Relaxed structures: amorphous In50Zn32Sn11Ge7 oxide

A learned potential made each cell by melting and quenching, and DFT then relaxed it at 0 K.

A cell of the glass, with its volume free (Ge3In20O57Sn4Zn13), relaxed in r2SCAN+rVV10:
97
Lattice="10.7919 0 0 0 10.7919 0 0 0 10.7919" pbc="T T T"
In 7.66 8.851 0.595
O 1.552 1.272 0.69
Zn 9.487 5.784 0.651
In 1.699 7.151 0.844
In 5.682 0.974 0.857
Zn 4.397 8.514 0.918
O 5.984 7.314 1.013
O 7.859 4.673 1.15
In 10.767 0.071 1.47
Zn 8.193 2.879 1.608
O 8.434 7.178 1.662
Zn 2.451 2.688 1.784
O 0.76 8.675 1.909
O 9.073 9.788 1.899
O 6.444 10.071 1.866
O 9.696 1.871 2.093
Sn 6.884 6.065 2.418
O 6.778 1.891 2.465
O 3.639 9.18 2.51
O 4.016 1.928 2.579
O 10.443 5.878 2.606
O 2.376 6.066 2.681
O 5.333 4.859 2.836
Zn 7.909 0.245 2.91
In 9.815 7.92 3.013
O 1.199 3.408 3.182
Zn 5.435 9.33 3.292
Zn 5.485 3.007 3.41
Ge 1.004 5.157 3.403
In 1.934 9.208 3.625
O 0.416 0.114 3.685
O 5.804 7.477 3.828
In 4.089 6.15 3.977
In 10.338 2.119 4.057
O 7.794 5.697 4.24
Zn 3.737 1.064 4.257
O 8.47 8.724 4.428
O 8.617 0.701 4.693
O 0.394 8.215 4.696
O 5.376 10.753 4.652
O 3.181 7.725 5.107
O 0.939 5.306 5.177
O 2.717 10.387 5.154
O 9.149 3.489 5.34
In 9.943 9.919 5.29
O 6.14 2.779 5.364
O 3.696 4.707 5.388
In 7.195 7.508 5.536
Sn 7.338 4.368 5.706
O 3.187 2.013 5.918
In 4.341 9.281 5.932
In 6.965 0.648 5.968
O 0.451 2.135 6.035
In 2.049 3.76 6.226
In 1.423 7.125 6.176
O 6.136 5.814 6.467
O 6.348 9.197 6.618
In 1.807 0.59 6.742
Zn 4.797 2.363 6.932
O 8.606 7.233 7.04
O 0.2 10.098 7.038
Zn 4.373 5.486 7.088
Sn 9.722 2.942 7.23
O 8.695 1.113 7.458
O 7.895 3.848 7.616
O 5.8 0.924 7.664
O 2.77 6.304 7.734
O 0.67 4.01 7.901
O 3.634 9.495 7.909
O 3.87 3.69 8.045
O 0.49 7.447 7.98
In 5.661 9.795 8.639
O 1.947 1.311 8.663
Ge 8.047 7.231 8.661
Zn 0.824 5.747 8.792
Zn 2.794 7.941 8.82
In 10.7 9.216 8.917
O 6.331 7.662 9.033
O 9.679 2.776 9.373
Sn 8.519 0.99 9.453
O 8.475 5.806 9.594
In 7.428 4.081 9.704
O 8.931 8.396 9.671
In 0.902 2.658 9.848
Ge 4.004 3.484 9.798
O 7.167 10.418 9.98
In 2.79 0.106 10.107
O 10.171 0.129 10.12
O 5.391 4.552 10.114
O 1.666 9.093 10.051
Zn 5.269 6.462 10.187
O 4.353 1.845 10.292
O 3.481 7.152 10.547
O 7.338 2.195 10.56
O 4.609 10.064 10.56
O 2.502 3.797 10.709
O 0.442 5.86 10.654

A cell of the glass, with its volume free (Ge3In20O59Sn5Zn13), relaxed in r2SCAN+rVV10:
100
Lattice="10.9422 0 0 0 10.9422 0 0 0 10.9422" pbc="T T T"
In 5.546 9.161 0.317
O 2.712 7.128 0.425
Zn 5.526 3.715 0.483
O 10.918 5.678 0.794
O 7.957 6.877 0.829
In 8.145 1.546 0.929
O 3.923 2.643 0.946
In 3.106 10.938 0.971
O 4.832 5.549 1.106
In 0.811 7.613 1.166
Sn 8.688 8.75 1.184
O 1.309 9.799 1.467
O 9.482 10.686 1.506
O 1.4 2.916 1.595
O 9.668 2.85 1.571
O 7.108 3.559 1.556
In 8.9 4.924 1.557
O 5.116 10.808 1.648
O 4.993 8.201 2.081
In 6.393 6.636 2.281
In 3.486 6.753 2.481
O 10.082 8.197 2.57
O 7.278 0.951 2.843
Ge 0.054 2.774 2.807
Sn 3.075 2.92 2.794
O 2.852 0.837 2.927
O 7.421 8.853 2.867
O 1.563 7.183 3.081
In 10.925 10.159 3.187
Zn 6.596 2.799 3.263
O 8.049 5.909 3.322
Sn 5.996 10.217 3.339
O 10.491 4.404 3.418
O 10.46 1.271 3.637
O 2.917 4.863 3.56
O 4.811 3.051 3.936
O 5.105 6.335 3.977
O 1.498 2.798 4.125
In 8.778 7.869 4.34
In 0.985 5.637 4.425
O 4.328 9.79 4.425
Zn 8.861 4.64 4.52
Ge 2.984 10.892 4.457
In 8.578 0.938 4.584
O 1.494 9.989 4.705
O 7.881 3.038 4.781
O 9.493 9.88 4.788
Sn 4.492 4.782 4.99
O 6.653 10.939 5.187
O 9.873 6.269 5.274
O 3.309 1.111 5.739
O 7.168 7.997 5.656
O 2.108 6.704 5.847
In 1.746 2.611 6.15
Zn 5.133 0.708 6.343
In 1.561 8.579 6.323
O 3.324 4.043 6.479
O 0.708 4.45 6.526
O 5.847 4.883 6.514
Zn 6.789 6.479 6.606
O 9.038 1.202 6.686
Zn 7.522 2.72 6.7
Zn 6.953 9.573 6.679
Zn 9.789 10.338 6.761
In 9.919 5.42 7.16
O 10.705 8.727 7.262
O 5.91 2.102 7.434
O 0.842 1.374 7.502
Zn 2.206 5.571 7.505
O 2.587 9.771 7.606
O 8.756 3.783 7.779
O 5.492 10.276 7.771
O 8.196 6.485 8.027
In 4.654 3.634 8.098
O 8.348 9.684 8.055
In 10.081 2.215 8.34
O 3.385 6.88 8.342
Zn 2.305 0.494 8.464
In 4.172 8.813 8.483
In 9.447 8.039 8.788
O 3.593 1.938 8.907
O 10.857 6.231 8.885
Zn 7.542 4.986 9.165
Zn 5.215 0.847 9.273
Zn 7.816 0.007 9.365
O 3.017 4.573 9.439
O 0.424 3.501 9.591
O 5.718 4.636 9.617
O 5.395 7.661 9.826
O 9.53 0.95 9.894
O 6.797 1.406 10.249
Ge 10.627 4.995 10.151
Sn 4.071 6.162 10.178
O 4.091 10.238 10.155
O 1.72 0.783 10.438
O 8.934 4.556 10.387
In 2.285 2.871 10.455
O 10.275 8.635 10.651
O 7.492 9.606 10.81
In 10.92 10.726 10.908

A cell of the glass, with its volume free (Ge3In20O57Sn4Zn13), relaxed in r2SCAN+rVV10:
97
Lattice="10.8706 0 0 0 10.8706 0 0 0 10.8706" pbc="T T T"
O 6.215 3.486 0.387
Zn 9.245 7.075 0.42
O 3.241 3.54 0.588
O 5.755 9.391 0.572
O 0.003 8.082 0.836
O 7.568 6.108 0.871
O 8.312 8.819 0.92
In 10.819 4.397 0.995
O 2.916 8.49 1.002
O 4.753 6.336 1.147
O 3.565 0.278 1.239
In 2.174 1.817 1.2
O 0.71 10.815 1.24
Zn 7.425 2.293 1.481
Zn 9.905 9.72 1.551
O 9.027 3.341 1.73
In 4.844 4.314 1.712
In 6.429 7.765 1.699
O 1.836 5.942 2.146
O 9.953 5.937 2.117
Zn 5.081 0.727 2.216
O 0.918 3.061 2.315
Zn 2.295 9.931 2.398
Sn 3.462 7.104 2.536
O 6.906 0.72 2.558
In 8.16 5.113 2.859
In 0.411 7.366 2.933
O 6.466 3.924 3.006
Zn 10.024 2.714 3.315
Zn 2.105 4.37 3.326
O 5.04 7.999 3.421
O 10.145 9.301 3.433
O 4.368 2.162 3.455
O 7.495 7.086 3.538
O 3.967 5.021 3.578
O 2.164 8.325 3.551
O 1.906 0.494 3.778
O 9.414 1.335 4.507
O 9.142 4.121 4.451
In 7.09 0.575 4.603
Sn 5.335 3.639 4.663
In 8.798 8.227 4.699
In 0.118 10.865 4.663
O 1.249 4.3 4.996
O 10.539 7.042 4.963
In 3.336 1.274 5.145
In 5.91 7.186 5.175
Zn 10.444 5.15 5.441
O 6.753 2.404 5.504
O 5.092 0.154 5.641
O 7.805 9.801 5.558
O 6.128 5.177 5.678
O 3.89 3.187 6.01
In 8.669 2.837 6.149
O 7.977 7.002 6.287
O 10.767 9.887 6.441
In 2.5 4.711 6.524
O 2.098 0.977 6.793
O 3.9 6.201 6.844
In 0.286 7.88 6.829
O 5.155 8.382 6.769
O 2.289 8.492 6.882
O 9.901 4.185 7.081
Zn 8.838 10.22 7.282
O 9.084 1.266 7.444
Zn 5.571 5.275 7.495
O 0.92 6.065 7.479
Sn 5.293 10.342 7.506
Zn 1.694 10.208 7.557
Ge 3.673 7.78 7.727
Ge 8.256 7.063 8.022
O 9.385 8.413 8.132
Zn 2.66 1.93 8.371
O 1.996 3.799 8.398
O 7.061 10.153 8.38
O 4.537 1.162 8.519
O 7.508 3.447 8.68
Sn 0 4.766 8.694
O 6.67 6.621 8.674
O 3.992 9.382 8.75
O 4.963 4.4 9.074
O 9.181 6.01 9.264
O 3.165 6.959 9.291
In 8.949 1.994 9.353
In 5.8 2.438 9.444
O 1.176 9.497 9.361
In 3.107 4.915 9.869
O 1.617 1.343 10.007
O 10.304 3.405 10.05
In 7.114 5.038 10.037
O 9.695 0.123 10.132
Ge 0.557 10.838 10.32
O 1.01 5.562 10.358
In 7.427 10.094 10.432
O 7.296 1.276 10.54
In 1.581 7.675 10.475
Zn 4.03 9.604 10.705

A cell of the glass, with its volume free (Ge2In20O57Sn5Zn13), relaxed in r2SCAN+rVV10:
97
Lattice="10.7543 0 0 0 10.7543 0 0 0 10.7543" pbc="T T T"
Zn 4.995 6.22 0.074
In 7.473 0.857 0.153
O 2.972 4.013 0.2
In 9.729 9.021 0.249
O 0.806 1.987 0.417
O 3.091 10.282 0.432
O 9.311 4.78 0.662
O 5.312 8.098 0.826
Zn 4.497 2.798 0.891
Ge 7.064 8.024 0.966
Zn 10.251 3.193 1.164
O 8.866 1.802 1.395
O 2.404 7.319 1.371
O 0.17 10.15 1.484
Sn 1.781 0.672 1.57
O 10.254 7.448 1.653
O 6.147 0.609 1.765
In 2.299 5.154 1.804
O 7.389 6.493 1.789
O 7.895 9.387 1.757
O 4.466 5.728 1.939
Zn 4.347 10.55 2.006
O 3.493 1.661 2.154
O 5.737 3.279 2.321
Sn 9.317 5.843 2.51
Zn 7.611 2.62 2.639
O 0.313 4.638 2.567
Zn 9.843 0.531 2.756
In 4.185 7.673 2.843
In 0.963 8.457 2.768
Sn 6.138 5.164 3.009
O 2.444 10.033 3.011
O 0.755 1.556 3.137
O 8.013 4.414 3.271
Sn 6.883 10.459 3.439
O 5.077 9.428 3.556
O 2.738 4.134 3.65
O 8.305 1.111 3.815
In 4.32 2.524 3.955
Zn 0.895 3.319 4.017
O 2.345 7.23 3.954
O 5.785 6.827 4.059
O 10.735 9.793 4.156
O 9.161 6.717 4.359
O 5.675 0.966 4.637
In 1.546 0.369 4.767
O 5.525 4.148 4.784
O 7.772 9.354 4.843
Zn 2.504 5.47 4.962
O 2.792 1.952 5.297
In 7.396 7.361 5.347
O 10.399 2.79 5.368
Zn 8.655 1.863 5.531
Zn 2.272 8 5.731
In 9.693 9.383 5.841
In 4.852 10.164 5.797
O 2.777 9.851 5.969
Ge 6.441 4.345 6.281
O 7.992 3.528 6.376
O 1.138 5.262 6.427
O 3.484 6.534 6.407
O 0.018 0.212 6.835
In 10.097 4.205 6.811
O 6.561 6.017 6.77
O 0.663 8.222 6.763
O 5.932 8.709 6.904
O 8.031 0.657 7.099
Zn 3.271 2.048 7.12
O 8.718 8.184 7.241
O 4.722 0.737 7.409
O 5.491 3.448 7.435
Zn 5.037 7.146 7.546
Sn 2.491 5.628 7.903
In 1.53 9.938 7.872
In 6.44 1.696 8.082
O 3.006 3.735 8.164
O 9.216 5.479 8.218
In 10.348 7.194 8.267
In 9.648 1.255 8.401
In 7.446 9.339 8.377
O 10.672 3.022 8.519
O 2.282 1.05 8.632
O 3.259 9.026 8.675
O 4.056 6.364 9.083
Zn 4.764 3.976 9.221
O 1.265 6.272 9.288
In 4.12 0.107 9.431
O 7.934 2.426 9.406
O 0.447 8.788 9.51
O 6.244 10.559 9.509
In 1.72 2.874 9.595
O 8.949 10.526 9.705
In 8.157 4.549 9.757
O 4.941 2.083 9.915
O 6.183 4.891 10.156
In 2.374 7.978 10.196
O 7.937 7.98 10.16

A cell of the glass, with its volume free (Ge3In20O57Sn4Zn13), relaxed in r2SCAN+rVV10:
97
Lattice="10.7746 0 0 0 10.7746 0 0 0 10.7746" pbc="T T T"
Zn 6.743 10.433 0.17
O 1.486 3.083 0.26
Zn 6.281 3.978 0.359
Zn 5.939 7.145 0.375
O 8.586 9.645 0.391
O 9.757 1.516 0.541
Zn 8.787 5.453 0.555
In 3.252 10.057 0.65
Zn 0.603 8.207 0.842
O 6.993 1.468 0.855
O 4.718 3.284 1.299
Ge 3.424 6.826 1.445
Ge 8.584 8.247 1.523
In 0.777 1.563 1.557
O 7.889 3.997 1.583
O 2.44 8.261 1.611
O 5.038 10.274 1.818
O 7.808 6.708 1.941
Zn 5.373 1.437 1.968
O 4.992 7.444 2.073
In 8.489 2.136 2.22
O 2.044 0.154 2.328
O 10.151 8.568 2.323
O 2.933 5.467 2.446
O 10.318 5.702 2.67
O 7.382 9.054 2.739
O 0.122 2.861 2.964
O 9.459 0.662 3.271
In 4.407 4.008 3.273
In 1.184 4.6 3.365
In 8.211 5.202 3.383
Sn 5.354 8.962 3.442
O 5.518 2.175 3.808
O 6.089 4.977 4.045
In 10.636 7.374 3.984
Ge 2.058 10.241 3.985
O 8.506 3.205 4.212
O 2.694 3.403 4.256
In 8.43 10.019 4.263
O 3.795 10.268 4.305
O 1.622 8.595 4.409
In 10.19 1.985 4.796
O 4.581 7.669 4.836
O 6.43 10.071 4.924
O 1.037 0.493 5.006
O 1.047 6.002 5.087
O 8.921 6.178 5.141
Zn 6.854 3.204 5.151
O 9.73 8.738 5.341
In 4.994 0.829 5.369
Zn 2.653 7.212 5.561
In 5.388 6.028 5.791
O 9.012 0.438 6.108
O 0.314 3.309 6.093
O 3.487 5.293 6.349
In 2.455 3.439 6.399
O 6.633 1.768 6.525
In 10.392 5.224 6.467
Zn 8.558 7.579 6.47
In 0.022 10.154 6.566
O 3.981 2.015 6.717
O 6.519 4.475 6.665
Sn 7.279 0.014 7.254
O 2.365 7.489 7.494
O 7.593 8.805 7.535
O 5.243 10.409 7.512
O 1.827 10.307 7.565
Zn 5.475 3.035 7.706
O 9.043 6.196 7.881
O 5.449 6.791 7.855
O 0.943 4.961 8.211
In 3.448 0.587 8.305
O 2.186 2.465 8.418
In 7.079 5.388 8.438
O 10.337 9.122 8.406
In 3.431 6 8.494
Zn 5.247 8.66 8.455
O 10.132 1.694 8.666
O 4.297 4.167 8.896
Sn 1.638 8.755 8.873
O 7.842 0.365 9.137
Sn 0.519 3.224 9.206
O 6.745 3.337 9.24
Zn 10.469 6.201 9.344
Zn 8.229 8.383 9.378
O 3.533 9.234 9.473
In 8.385 2.338 9.821
O 9.644 4.221 9.929
In 9.984 10.666 9.881
O 1.205 7.177 10.057
O 6.347 8.711 10.109
O 3.868 1.032 10.341
In 3.458 3.062 10.377
O 6.932 5.702 10.427
O 3.993 6.339 10.633
O 1.093 10.012 10.602
O 9.308 7.299 10.684

A cell of the glass, with its volume free (Ge3In20O58Sn5Zn12), relaxed in r2SCAN+rVV10:
98
Lattice="10.719 0 0 0 10.719 0 0 0 10.719" pbc="T T T"
In 2.005 3.864 0.097
Sn 9.442 4.042 0.237
In 6.403 1.564 0.342
In 7.248 6.476 0.292
O 1.024 7.034 0.261
O 10.261 2.219 0.497
O 4.762 0.159 0.636
O 2.336 1.933 0.635
Zn 5.142 4.172 0.794
O 0.745 10.039 0.768
O 3.624 8.268 0.968
O 7.877 3.087 1.145
O 7.815 0.136 1.285
O 3.453 5.152 1.258
O 9.072 5.719 1.283
O 6.62 8.298 1.368
O 0.735 4.527 1.761
O 9.876 8.304 1.779
O 6.156 5.481 1.856
O 5.35 2.562 2.004
Sn 0.11 6.501 1.966
Zn 4.95 9.218 2.021
In 3.585 1.373 2.141
In 9.153 1.55 2.171
In 8.111 9.135 2.503
Ge 0.654 9.487 2.475
In 4.177 6.2 2.953
O 1.281 7.878 3.08
In 6.64 3.796 3.231
O 9.921 10.337 3.296
O 4.608 10.704 3.346
O 1.88 10.511 3.362
O 2.607 2.613 3.599
O 7.767 1.972 3.681
O 10.391 2.596 3.732
Sn 1.112 4.042 3.709
O 4.668 8.066 3.746
Zn 6.167 0.895 4.009
O 10.558 5.737 3.997
O 2.507 5.463 4.204
O 5.166 4.967 4.284
O 8.345 7.832 4.371
O 7.26 10.016 4.385
Zn 6.372 8.157 4.648
In 1.035 1.231 4.739
O 5.426 2.43 4.929
O 7.852 4.495 4.87
In 3.559 9.766 4.882
Zn 8.88 6.092 4.992
In 1.231 6.974 5.161
Sn 9.109 9.696 5.244
In 3.738 3.653 5.3
In 8.758 2.59 5.42
O 1.455 3.263 5.697
O 9.917 0.754 5.788
O 10.696 8.651 5.819
Zn 6.099 5.491 5.898
O 2.667 8.252 6.049
O 2.211 0.288 6.169
O 5.808 7.433 6.39
O 4.987 10.448 6.394
Zn 5.697 1.584 6.654
O 4.172 5.226 6.822
O 7.622 1.515 6.923
O 0.982 5.881 7.003
O 8.596 6.295 7.038
Zn 3.858 7.094 7.086
O 9.404 3.589 7.238
O 8.21 9.543 7.208
O 4.196 2.629 7.349
In 1.278 9.463 7.349
O 6.599 4.277 7.402
In 6.09 9.165 7.506
In 0.751 3.88 7.574
Zn 2.833 1.367 7.742
Ge 8.223 4.765 7.843
Ge 8.48 0.493 8.086
Zn 9.014 7.837 8.099
Sn 4.805 4.254 8.499
O 0.108 8.301 8.631
O 10.101 0.346 8.655
O 1.577 2.456 8.756
O 3.021 7.734 8.775
O 2.287 10.549 8.913
In 1.208 6.521 8.967
O 7.22 0.414 9.325
O 2.957 4.952 9.292
O 5.541 8.847 9.4
O 8.2 4.884 9.585
O 0.242 4.615 9.687
O 5.566 5.82 9.738
O 5.287 3.011 9.976
O 8.403 8.01 9.951
In 0.849 0.984 10.121
In 3.699 9.602 10.053
In 3.806 6.647 10.462
Zn 10.371 8.596 10.535
Zn 7.125 9.463 10.453
